Relaxed structures: P-6m2 TaN(10-10) on P4/mmm Ba2Nb5O9(001)

2 cells of TaN(10-10) on 1 of Ba2Nb5O9(001), with [1-21-3] along [100]; the film is strained by +2.3% and +0.6% in the plane and −0.3% along its normal. The learned potential PET-MAD placed the film on the substrate, for up to three pairs of terminations. DFT then relaxed up to 6 Å on each side of the interface, with the rest of the substrate held and the rest of the film rigid, and the same atoms of each slab alone.

The interface (2 Ba, 10 N, 5 Nb, 9 O and 10 Ta atoms), relaxed in r2SCAN+rVV10:
36
Lattice="4.1681 0 0 0 4.1681 0 0 0 38.4" pbc="T T F"
O 2.078 2.077 7.637
Ba 0.007 4.166 7.769
Nb 2.084 2.082 9.615
O 4.167 2.082 9.598
O 2.086 4.165 9.598
O 2.082 2.081 11.589
Ba 0.001 4.167 11.738
O 0 2.082 13.621
O 2.084 4.166 13.621
Nb 2.084 2.082 13.747
O 0.001 4.167 15.686
Nb 0.001 2.083 15.761
Nb 2.085 4.167 15.761
O 0.001 2.083 17.829
Nb 2.085 2.083 17.759
O 2.086 4.167 17.829
N 2.086 2.083 19.928
N 0.002 4.167 19.989
Ta 0.002 2.083 20.562
Ta 2.086 4.167 20.562
N 3.123 1.047 22.29
N 1.05 3.12 22.29
Ta 1.045 1.042 23.124
Ta 3.128 3.125 23.124
N 2.087 2.083 24.811
N 0.003 4.167 24.811
Ta 2.085 0 25.653
Ta 0.001 2.084 25.653
N 3.124 1.043 27.328
N 1.04 3.127 27.328
Ta 1.042 1.044 28.178
Ta 3.126 3.128 28.178
N 4.166 0.004 29.862
N 2.082 2.088 29.862
Ta 2.084 0.006 30.655
Ta 0 2.09 30.655

The slab of P4/mmm Ba2Nb5O9(001) alone (2 Ba, 5 Nb and 9 O atoms), relaxed in r2SCAN+rVV10:
16
Lattice="4.1681 0 0 0 4.1681 0 0 0 24" pbc="T T F"
O 2.078 2.077 6.895
Ba 0.007 4.166 7.027
Nb 2.084 2.082 8.873
O 4.167 2.082 8.856
O 2.086 4.165 8.856
O 2.082 2.081 10.847
Ba 0.001 4.167 10.996
O 4.168 2.082 12.877
O 2.084 4.167 12.877
Nb 2.083 2.083 12.977
O 0 4.167 14.95
Nb 4.168 2.082 15.023
Nb 2.084 4.161 15.023
Nb 2.084 2.083 16.98
O 0 2.081 17.071
O 2.084 4.166 17.071

The strained slab of P-6m2 TaN(10-10) alone (10 N and 10 Ta atoms), relaxed in r2SCAN+rVV10:
20
Lattice="4.1681 0 0 0 4.1681 0 0 0 24" pbc="T T F"
N 0.005 0.002 6.665
N 2.089 2.086 6.665
Ta 2.089 0.003 7.248
Ta 0.005 2.087 7.248
N 3.13 1.044 9.011
N 1.046 3.128 9.01
Ta 1.046 1.044 9.829
Ta 3.13 3.128 9.829
N 0.004 0.002 11.519
N 2.088 2.086 11.519
Ta 2.086 0.003 12.361
Ta 0.003 2.086 12.361
N 3.125 1.046 14.036
N 1.041 3.13 14.036
Ta 1.043 1.047 14.886
Ta 3.127 3.131 14.886
N 0 0.007 16.57
N 2.084 2.091 16.57
Ta 2.086 0.009 17.364
Ta 0.002 2.093 17.364

The interface (2 Ba, 10 N, 5 Nb, 9 O and 10 Ta atoms), relaxed in r2SCAN+rVV10:
36
Lattice="4.1681 0 0 0 4.1681 0 0 0 38.4" pbc="T T F"
O 2.082 0.002 7.378
O 0.001 2.089 7.38
Nb 2.091 2.091 7.495
Nb 0.001 2.083 9.435
Nb 2.087 4.161 9.436
O 0.002 4.167 9.542
Nb 2.086 2.085 11.494
O 2.084 0 11.606
O 0 2.084 11.606
Ba 0.006 0.003 13.589
O 2.081 2.082 13.588
Nb 2.097 2.091 15.632
O 4.167 2.088 15.577
O 2.092 4.167 15.577
O 2.063 2.07 17.498
Ba 0.029 0.016 17.678
N 4.093 2.032 20.255
N 2.005 4.119 20.255
Ta 2.005 2.034 20.905
Ta 4.087 4.116 20.992
N 3.044 3.072 22.649
N 0.964 0.992 22.65
Ta 3.043 0.992 23.489
Ta 0.965 3.071 23.489
N 4.088 2.031 25.177
N 2.004 4.115 25.177
Ta 2.002 2.032 26.019
Ta 4.087 4.116 26.019
N 0.957 0.991 27.694
N 3.041 3.075 27.694
Ta 3.043 0.992 28.544
Ta 0.959 3.076 28.544
N 4.084 2.036 30.229
N 2 4.12 30.229
Ta 2.002 2.038 31.022
Ta 4.086 4.122 31.022

The slab of P4/mmm Ba2Nb5O9(001) alone (2 Ba, 5 Nb and 9 O atoms), relaxed in r2SCAN+rVV10:
16
Lattice="4.1681 0 0 0 4.1681 0 0 0 24" pbc="T T F"
O 2.082 0.002 6.894
O 0.001 2.089 6.897
Nb 2.091 2.091 7.012
Nb 0.001 2.083 8.951
Nb 2.087 4.161 8.952
O 0.002 4.167 9.058
Nb 2.086 2.085 11.01
O 2.084 0 11.122
O 0 2.084 11.122
Ba 0.001 0.001 12.989
O 2.086 2.086 13.139
O 2.086 0.001 15.133
O 0.001 2.085 15.133
Nb 2.086 2.085 15.122
Ba 0.002 0.002 16.989
O 2.085 2.085 17.061
